Relaxed crystal structures

CdThSe3 (Cmcm), relaxed in r2SCAN:
{"group": "Cmcm", "cell": {"a": 4.123, "b": 13.5, "c": 9.313}, "sites": [["Cd", "4a", 0, 0, 0], ["Th", "4c", 0, 0.2502, 0.25], ["Se", "4c", 0, 0.9094, 0.25], ["Se", "8f", 0, 0.6512, 0.0608]]}

TlLaCdSe3 (R3m), relaxed in r2SCAN:
{"group": "R3m", "cell": {"a": 4.39, "c": 33.763}, "sites": [["Tl", "3a", 0, 0, 0.6031], ["La", "3a", 0, 0, 0.3829], ["Cd", "3a", 0, 0, 0.842], ["Se", "3a", 0, 0, 0.0001], ["Se", "3a", 0, 0, 0.7629], ["Se", "3a", 0, 0, 0.2029]]}

Tl2Ac2CdSe5 (P3m1), relaxed in r2SCAN:
{"group": "P3m1", "cell": {"a": 4.52, "c": 18.931}, "sites": [["Se", "1a", 0, 0, 0], ["Ac", "1b", "1/3", "2/3", 0.091], ["Se", "1c", "2/3", "1/3", 0.1774], ["Cd", "1c", "2/3", "1/3", 0.3182], ["Se", "1a", 0, 0, 0.3639], ["Tl", "1b", "1/3", "2/3", 0.4791], ["Se", "1c", "2/3", "1/3", 0.5909], ["Ac", "1a", 0, 0, 0.6817], ["Se", "1b", "1/3", "2/3", 0.7708], ["Tl", "1c", "2/3", "1/3", 0.8874]]}

Tl2CdThSe4 (P2/m), relaxed in r2SCAN:
{"group": "P2/m", "cell": {"a": 7.177, "b": 4.247, "c": 8.221, "beta": 108.45}, "sites": [["Th", "1a", 0, 0, 0], ["Cd", "1e", 0.5, 0.5, 0], ["Tl", "1f", 0, 0.5, 0.5], ["Tl", "1g", 0.5, 0, 0.5], ["Se", "2m", 0.7293, 0, 0.1997], ["Se", "2n", 0.2315, 0.5, 0.2146]]}

AcAgCdSe3 (Cmcm), relaxed in r2SCAN:
{"group": "Cmcm", "cell": {"a": 4.394, "b": 14.839, "c": 9.658}, "sites": [["Ac", "4c", 0, 0.7464, 0.25], ["Ag", "4a", 0, 0, 0], ["Cd", "4c", 0, 0.4719, 0.25], ["Se", "8f", 0, 0.3429, 0.0606], ["Se", "4c", 0, 0.0782, 0.25]]}

AcCuCdSe3 (Cmcm), relaxed in r2SCAN:
{"group": "Cmcm", "cell": {"a": 4.2, "b": 13.306, "c": 10.281}, "sites": [["Ac", "4c", 0, 0.7531, 0.25], ["Cd", "4a", 0, 0, 0], ["Cu", "4c", 0, 0.4722, 0.25], ["Se", "8f", 0, 0.3575, 0.0607], ["Se", "4c", 0, 0.0752, 0.25]]}

TlCuCdSe2 (I-4m2), relaxed in r2SCAN:
{"group": "I-4m2", "cell": {"a": 4.149, "c": 14.22}, "sites": [["Tl", "2a", 0, 0, 0], ["Cu", "2c", 0, 0.5, 0.25], ["Cd", "2d", 0, 0.5, 0.75], ["Se", "4e", 0, 0, 0.3649]]}

TlLaCdSe3 (Cmcm), relaxed in r2SCAN:
{"group": "Cmcm", "cell": {"a": 4.406, "b": 14.462, "c": 11.617}, "sites": [["Tl", "4c", 0, 0.7517, 0.25], ["La", "4a", 0, 0, 0], ["Cd", "4c", 0, 0.4642, 0.25], ["Se", "8f", 0, 0.3659, 0.0616], ["Se", "4c", 0, 0.0737, 0.25]]}
